Relaxed surfaces of CaAs2O6 (C2/c)

Miller indices refer to the conventional cell with roughly a = 10.7 Å, b = 9.8 Å, c = 5.5 Å, beta = 107.5°. A slab's termination, or an adsorbate's site, needn't be the most stable one. Unless it was free, the lattice is the bulk crystal's, which may come from another functional.

A (110) slab (8 As, 4 Ca and 24 O atoms), relaxed in r2SCAN:
36
Lattice="5.3271 0 0 1.4511 7.1577 0 0 0 28.535" pbc="T T F"
O 0.518 0.545 7.391
O 0.762 3.403 7.72
Ca 1.294 5.603 8.106
As 0.551 1.889 8.334
O 4.707 6.677 8.567
O 4.414 1.981 9.312
O 1.781 1.731 9.59
As 3.21 0.728 9.684
O 2.074 5.996 10.132
O 3.358 0.342 11.268
As 2.042 5.514 11.696
O 6.005 4.417 11.834
O 3.352 4.374 11.885
O 2.012 6.633 12.908
As 4.707 4.392 13.007
Ca 4.002 0.802 13.356
O 4.724 2.924 13.727
O 4.671 5.765 13.922
O 2.107 1.392 14.613
O 2.054 4.234 14.808
Ca 2.776 6.356 15.179
As 2.071 2.766 15.528
O 4.766 0.524 15.627
O 3.426 2.784 16.65
O 0.773 2.74 16.701
As 4.737 1.644 16.839
O 3.421 6.816 17.267
O 4.704 1.162 18.403
O 4.997 5.427 18.945
As 3.568 6.429 18.851
O 2.364 5.177 19.223
O 2.071 0.481 19.968
As 6.227 5.269 20.201
Ca 5.484 1.554 20.429
O 6.016 3.755 20.815
O 6.26 6.613 21.145

A (110) slab (8 As, 4 Ca and 24 O atoms), relaxed in r2SCAN:
36
Lattice="5.3271 0 0 1.4511 7.1577 0 0 0 30.3955" pbc="T T F"
O 2.207 6.346 7.526
O 5.845 4.685 9.023
As 1.988 5.702 8.974
O 3.153 4.406 9.355
As 4.638 4.533 10.26
O 1.893 6.722 10.308
Ca 4.039 0.955 10.828
O 4.778 3.077 11.012
O 4.589 5.933 11.158
O 2.12 1.51 12.032
O 2.052 4.326 12.397
Ca 2.77 6.439 12.496
O 4.77 0.601 12.992
As 2.062 2.827 13.033
O 0.755 2.738 14.191
O 3.42 2.777 14.154
As 4.725 1.627 14.289
O 3.512 6.968 14.589
O 4.717 1.023 15.807
As 3.505 6.364 16.107
O 4.809 5.215 16.242
O 2.147 5.254 16.205
O 2.008 0.232 17.403
As 6.167 5.164 17.363
Ca 5.459 1.552 17.9
O 0.85 3.666 17.998
O 6.109 6.481 18.364
O 3.64 2.059 19.238
O 3.452 4.914 19.383
Ca 4.19 7.036 19.567
O 1.009 1.269 20.088
As 3.591 3.458 20.135
O 5.077 3.585 21.04
As 0.915 2.289 21.421
O 2.384 3.307 21.373
O 0.695 1.646 22.87
